Relaxed structures from a DFT study of B on C's site next to Ge on C's site in C (Fd-3m)

They can include metastable forms, forms that only their symmetry keeps from distorting, and reference structures, such as a clean host or a free molecule. Many lattices were held, and may come from another functional. Learned potentials proposed many of the starting structures, and made any amorphous part.

A supercell with the defect (1 B, 94 C and 1 Ge atoms, charge +1), relaxed in HSE06:
96
Lattice="-7.1196 3.5598 3.5598 -7.1196 -5.3397 1.7799 0 1.7799 8.8994" pbc="T T T"
C -4.013 -2.222 1.333
C -2.222 -0.444 1.323
C -4.914 -3.142 2.199
C -3.099 -1.326 2.2
C -1.346 0.435 2.22
C -4.882 0.492 2.182
C -5.948 -2.339 3.001
C -3.9 -0.286 3.009
C -7.593 -4.038 3.108
C -7.577 -0.444 3.103
C -5.781 1.358 3.097
C -2.199 1.361 3.114
C -6.692 0.469 3.949
C -6.727 -3.164 3.988
C -10.231 -3.105 4.003
C -8.456 -1.332 4.009
Ge -4.917 -1.321 4.022
C -3.069 0.494 3.991
C -8.454 2.229 3.995
C -4.893 2.231 4.005
C -11.121 -2.221 4.893
C -7.578 -2.237 4.896
C -9.348 -0.443 4.897
C -2.214 -0.444 4.895
C -7.591 1.365 4.909
C -3.979 1.361 4.896
C -5.783 3.115 4.891
B -6.025 -0.188 5.151
C -8.45 -3.109 5.784
C -6.688 -1.395 5.808
C -13.801 -1.346 5.778
C -10.236 -1.332 5.787
C -8.464 0.45 5.789
C -1.33 0.445 5.786
C -4.818 0.471 5.811
C -6.678 2.234 5.787
C -3.103 2.237 5.787
C -7.559 -4.005 6.674
C -9.338 -2.219 6.674
C -5.78 -2.243 6.697
C -11.133 -0.447 6.677
C -7.588 -0.43 6.701
C -3.979 -0.444 6.7
C -9.352 1.343 6.682
C -2.218 1.335 6.674
C -5.794 1.357 6.696
C -7.568 3.118 6.675
C -6.672 -3.126 7.572
C -12.018 -1.34 7.566
C -8.453 -1.348 7.567
C -4.893 -1.336 7.571
C -10.216 0.417 7.573
C -6.677 0.447 7.574
C -3.104 0.446 7.577
C -8.453 2.226 7.566
C -4.888 2.232 7.572
C -6.677 4.002 7.565
C -11.12 -2.224 8.454
C -7.56 -2.235 8.45
C -12.903 -0.456 8.453
C -9.34 -0.458 8.453
C -5.783 -0.448 8.454
C -7.568 1.336 8.457
C -4.001 1.335 8.455
C -5.784 3.116 8.455
C -11.017 1.227 8.613
C -8.453 -3.117 9.343
C -10.237 -1.344 9.349
C -6.682 -1.342 9.334
C -8.465 0.439 9.336
C -4.899 0.445 9.341
C -6.677 2.225 9.343
C -3.117 2.229 9.337
C -12.001 0.399 9.391
C -10.188 2.21 9.394
C -9.345 -2.231 10.228
C -5.79 -2.246 10.212
C -7.593 -0.452 10.201
C -5.784 1.334 10.224
C -7.559 3.114 10.233
C -4.003 3.139 10.21
C -11.122 -0.47 10.258
C -9.317 1.334 10.26
C -12.011 -1.336 11.125
C -8.468 -1.342 11.118
C -10.231 0.443 11.135
C -6.727 0.428 11.077
C -8.45 2.223 11.132
C -6.672 4.012 11.114
C -12.901 -0.45 12.009
C -9.342 -0.444 12.016
C -11.121 1.333 12.018
C -9.338 3.115 12.019
C -7.56 4.892 12.004
C -12.015 0.437 12.897
C -10.237 2.226 12.908

A supercell with the defect (1 B, 94 C and 1 Ge atoms, charge +1), relaxed in PBEsol:
96
Lattice="-7.1196 3.5598 3.5598 -7.1196 -5.3397 1.7799 0 1.7799 8.8994" pbc="T T T"
C -4.013 -2.222 1.333
C -2.222 -0.442 1.322
C -4.912 -3.141 2.201
C -3.097 -1.328 2.199
C -1.346 0.435 2.22
C -4.884 0.49 2.183
C -5.948 -2.341 3
C -3.897 -0.287 3.005
C -7.593 -4.037 3.108
C -7.578 -0.442 3.106
C -5.783 1.358 3.099
C -2.199 1.361 3.114
C -6.726 -3.163 3.989
C -10.231 -3.105 4.004
C -8.455 -1.331 4.01
Ge -4.917 -1.318 4.026
C -6.697 0.475 3.954
C -3.069 0.492 3.991
C -8.455 2.23 3.995
C -4.894 2.23 4.006
C -11.121 -2.221 4.893
C -7.578 -2.235 4.898
C -9.349 -0.442 4.897
C -2.215 -0.445 4.894
C -7.594 1.367 4.907
C -3.98 1.36 4.897
C -5.783 3.115 4.892
B -6.012 -0.203 5.135
C -8.45 -3.109 5.784
C -6.693 -1.392 5.812
C -13.801 -1.346 5.779
C -10.236 -1.332 5.787
C -8.463 0.449 5.789
C -1.33 0.445 5.786
C -4.818 0.472 5.812
C -6.678 2.232 5.786
C -3.103 2.237 5.787
C -7.559 -4.005 6.674
C -9.339 -2.219 6.675
C -5.781 -2.242 6.696
C -11.133 -0.447 6.677
C -7.589 -0.431 6.701
C -3.98 -0.443 6.699
C -9.353 1.342 6.682
C -2.218 1.335 6.674
C -5.794 1.355 6.693
C -7.568 3.118 6.675
C -6.671 -3.127 7.572
C -12.019 -1.339 7.566
C -8.453 -1.348 7.568
C -4.893 -1.335 7.57
C -10.214 0.415 7.571
C -6.677 0.446 7.572
C -3.103 0.447 7.578
C -8.452 2.225 7.565
C -4.887 2.232 7.572
C -6.677 4.002 7.565
C -11.121 -2.224 8.454
C -7.56 -2.235 8.45
C -12.903 -0.455 8.453
C -9.34 -0.458 8.453
C -5.783 -0.448 8.454
C -7.567 1.336 8.456
C -4.001 1.336 8.455
C -5.785 3.115 8.454
C -11.014 1.224 8.611
C -8.453 -3.117 9.343
C -10.237 -1.344 9.349
C -6.682 -1.342 9.335
C -8.465 0.439 9.335
C -4.899 0.446 9.342
C -6.677 2.225 9.343
C -3.118 2.229 9.338
C -12.002 0.4 9.39
C -10.187 2.21 9.393
C -9.346 -2.231 10.228
C -5.79 -2.246 10.212
C -7.593 -0.452 10.202
C -5.784 1.334 10.225
C -7.559 3.114 10.233
C -4.004 3.14 10.211
C -11.123 -0.469 10.258
C -9.317 1.334 10.26
C -12.011 -1.335 11.125
C -8.468 -1.341 11.119
C -10.231 0.443 11.135
C -6.726 0.429 11.079
C -8.45 2.223 11.132
C -6.672 4.012 11.115
C -12.901 -0.45 12.008
C -9.342 -0.443 12.016
C -11.121 1.334 12.017
C -9.339 3.115 12.019
C -7.56 4.892 12.004
C -12.015 0.437 12.898
C -10.237 2.226 12.909

A supercell with the defect (1 B, 94 C and 1 Ge atoms, charge +1), relaxed in RPBE:
96
Lattice="-7.1196 3.5598 3.5598 -7.1196 -5.3397 1.7799 0 1.7799 8.8994" pbc="T T T"
C -4.013 -2.222 1.333
C -2.222 -0.443 1.322
C -4.912 -3.141 2.2
C -3.098 -1.328 2.2
C -1.346 0.435 2.22
C -4.883 0.49 2.183
C -5.947 -2.341 3
C -3.898 -0.287 3.006
C -7.593 -4.037 3.108
C -7.577 -0.442 3.106
C -5.782 1.358 3.099
C -2.199 1.361 3.114
C -6.726 -3.163 3.989
C -10.231 -3.105 4.004
C -8.455 -1.331 4.01
Ge -4.919 -1.316 4.027
C -6.695 0.474 3.954
C -3.069 0.493 3.991
C -8.455 2.23 3.995
C -4.894 2.23 4.006
C -11.121 -2.221 4.893
C -7.578 -2.235 4.897
C -9.348 -0.442 4.897
C -2.214 -0.445 4.895
C -7.593 1.367 4.907
C -3.98 1.36 4.896
C -5.783 3.115 4.892
B -6.015 -0.2 5.139
C -8.449 -3.109 5.784
C -6.692 -1.391 5.811
C -13.801 -1.346 5.778
C -10.236 -1.332 5.787
C -8.463 0.449 5.789
C -1.33 0.445 5.786
C -4.819 0.471 5.811
C -6.678 2.233 5.786
C -3.103 2.237 5.787
C -7.559 -4.005 6.674
C -9.339 -2.219 6.675
C -5.781 -2.241 6.696
C -11.133 -0.447 6.677
C -7.589 -0.431 6.701
C -3.98 -0.443 6.699
C -9.353 1.342 6.682
C -2.218 1.335 6.674
C -5.795 1.356 6.694
C -7.568 3.118 6.675
C -6.672 -3.126 7.572
C -12.019 -1.339 7.565
C -8.453 -1.348 7.568
C -4.893 -1.335 7.571
C -10.214 0.415 7.571
C -6.677 0.446 7.572
C -3.104 0.447 7.577
C -8.452 2.225 7.565
C -4.888 2.232 7.572
C -6.677 4.002 7.565
C -11.121 -2.224 8.454
C -7.56 -2.235 8.45
C -12.903 -0.455 8.453
C -9.34 -0.458 8.453
C -5.783 -0.448 8.454
C -7.567 1.336 8.456
C -4.001 1.335 8.455
C -5.785 3.115 8.454
C -11.014 1.224 8.611
C -8.453 -3.117 9.343
C -10.237 -1.344 9.349
C -6.682 -1.342 9.335
C -8.465 0.439 9.335
C -4.899 0.445 9.342
C -6.677 2.225 9.343
C -3.118 2.229 9.338
C -12.001 0.4 9.39
C -10.187 2.21 9.393
C -9.346 -2.231 10.228
C -5.79 -2.247 10.212
C -7.593 -0.452 10.202
C -5.784 1.334 10.224
C -7.559 3.114 10.233
C -4.004 3.14 10.211
C -11.122 -0.469 10.258
C -9.317 1.334 10.26
C -12.011 -1.336 11.125
C -8.468 -1.342 11.119
C -10.231 0.443 11.135
C -6.726 0.429 11.079
C -8.45 2.223 11.132
C -6.673 4.012 11.115
C -12.901 -0.45 12.008
C -9.342 -0.443 12.016
C -11.121 1.334 12.017
C -9.339 3.115 12.019
C -7.56 4.892 12.004
C -12.015 0.437 12.898
C -10.237 2.226 12.909

A supercell with the defect (1 B, 94 C and 1 Ge atoms, charge +1), relaxed in r2SCAN:
96
Lattice="-7.1196 3.5598 3.5598 -7.1196 -5.3397 1.7799 0 1.7799 8.8994" pbc="T T T"
C -4.013 -2.222 1.333
C -2.222 -0.442 1.323
C -4.913 -3.141 2.2
C -3.097 -1.327 2.199
C -1.345 0.436 2.22
C -4.882 0.49 2.184
C -5.946 -2.338 3.002
C -3.9 -0.289 3.008
C -7.593 -4.037 3.108
C -7.578 -0.442 3.105
C -5.783 1.358 3.1
C -2.199 1.361 3.115
C -6.725 -3.162 3.988
C -10.232 -3.104 4.004
C -8.456 -1.331 4.01
Ge -4.914 -1.32 4.023
C -6.694 0.472 3.955
C -3.069 0.493 3.99
C -8.455 2.229 3.996
C -4.894 2.23 4.006
C -11.122 -2.22 4.893
C -7.579 -2.235 4.898
C -9.349 -0.442 4.897
C -2.214 -0.444 4.895
C -7.594 1.367 4.908
C -3.981 1.36 4.897
C -5.784 3.115 4.892
B -6.008 -0.207 5.131
C -8.45 -3.109 5.783
C -6.691 -1.39 5.809
C -13.802 -1.346 5.779
C -10.236 -1.332 5.787
C -8.463 0.45 5.789
C -1.33 0.445 5.786
C -4.821 0.47 5.81
C -6.678 2.233 5.786
C -3.103 2.237 5.787
C -7.559 -4.005 6.674
C -9.339 -2.219 6.675
C -5.782 -2.241 6.696
C -11.132 -0.447 6.677
C -7.59 -0.43 6.702
C -3.981 -0.442 6.698
C -9.352 1.343 6.682
C -2.218 1.335 6.674
C -5.795 1.357 6.695
C -7.568 3.119 6.675
C -6.671 -3.126 7.572
C -12.019 -1.34 7.566
C -8.453 -1.348 7.568
C -4.894 -1.335 7.571
C -10.213 0.415 7.573
C -6.677 0.446 7.573
C -3.104 0.446 7.577
C -8.452 2.225 7.565
C -4.888 2.232 7.572
C -6.676 4.002 7.565
C -11.121 -2.224 8.454
C -7.56 -2.234 8.45
C -12.903 -0.455 8.453
C -9.34 -0.458 8.453
C -5.783 -0.448 8.454
C -7.567 1.336 8.457
C -4.001 1.336 8.454
C -5.785 3.116 8.454
C -11.016 1.227 8.609
C -8.453 -3.117 9.343
C -10.237 -1.344 9.349
C -6.682 -1.342 9.335
C -8.464 0.439 9.336
C -4.899 0.446 9.341
C -6.677 2.225 9.344
C -3.118 2.229 9.338
C -12 0.4 9.39
C -10.188 2.209 9.393
C -9.346 -2.231 10.228
C -5.79 -2.246 10.213
C -7.593 -0.451 10.202
C -5.784 1.334 10.224
C -7.559 3.114 10.233
C -4.005 3.139 10.211
C -11.123 -0.469 10.257
C -9.317 1.335 10.26
C -12.011 -1.335 11.125
C -8.469 -1.342 11.119
C -10.231 0.443 11.136
C -6.726 0.427 11.08
C -8.45 2.223 11.132
C -6.672 4.012 11.115
C -12.902 -0.45 12.009
C -9.343 -0.443 12.016
C -11.121 1.334 12.018
C -9.339 3.115 12.019
C -7.56 4.892 12.004
C -12.015 0.437 12.898
C -10.237 2.226 12.909
